Relaxed point defects in HgWO4 (C2/c)

Each is one defect in a periodic cell, named by the atoms that it adds and removes. Nearby atoms may have rearranged, and its site needn't be the most stable one. Unless it was free, the lattice is the bulk crystal's, which may come from another functional.

Nb in place of one W atom (Hg10NbO40W9, charge +2, atomic moments summing to 0.9 μB), loosely relaxed in r2SCAN+rVV10:
60
Lattice="-7.7321 -2.9821 4.6817 1.6581 -2.9821 9.4044 -5.7074 8.9464 -0.0137" pbc="T T T"
Nb -0.51 0.699 1.215
O -2.151 0.477 2.158
O -5.373 5.229 2.21
Hg -3.958 1.45 2.344
O -2.44 3.715 2.408
O -8.076 6.721 2.425
O -5.728 2.465 2.458
O 0.063 -0.548 2.599
W -7.234 1.839 3.498
W -1.578 -1.192 3.597
O -6.309 0.77 4.532
O -8.781 2.407 4.524
O -3.059 -0.605 4.605
Hg -4.885 4.413 4.62
O -6.397 6.66 4.608
O -6.713 -2.471 4.701
Hg -4.886 -1.537 4.663
O -1 0.522 4.824
O -3.412 2.164 4.756
O -6.726 3.497 4.801
O -9.131 5.176 4.751
W -8.25 4.101 5.819
W -2.524 1.144 5.868
O -8.137 -0.221 6.017
O -9.774 3.453 6.821
O -7.179 -0.725 6.864
O -4.049 0.548 6.893
O -1.679 2.266 6.907
O -7.391 5.179 6.905
Hg -0.222 -1.528 7
O -4.451 -2.203 7.146
Hg -5.82 1.617 7.051
O -4.454 3.728 7.1
Hg -11.563 4.388 7.073
O -1.988 -0.516 7.206
O -7.723 2.424 7.162
W -3.527 4.807 8.115
W -3.565 -1.122 8.205
W -9.271 1.804 8.159
O -5.16 5.457 9.14
O -5.096 -0.536 9.24
O -8.385 0.698 9.184
O -10.817 2.418 9.169
O -2.65 -2.191 9.255
O -2.739 3.765 9.277
Hg -6.979 4.426 9.295
Hg -1.262 1.568 9.37
O -5.456 -3.76 9.458
Hg -6.882 -1.529 9.512
O -3.05 0.566 9.517
O -5.463 2.243 9.49
O -8.775 3.463 9.486
W -4.581 1.158 10.549
W -10.296 4.09 10.503
O -11.835 3.502 11.541
O -3.692 -3.808 11.595
O -6.111 0.518 11.561
Hg -7.919 1.47 11.665
O -9.771 2.371 11.767
O -6.48 -2.259 11.883
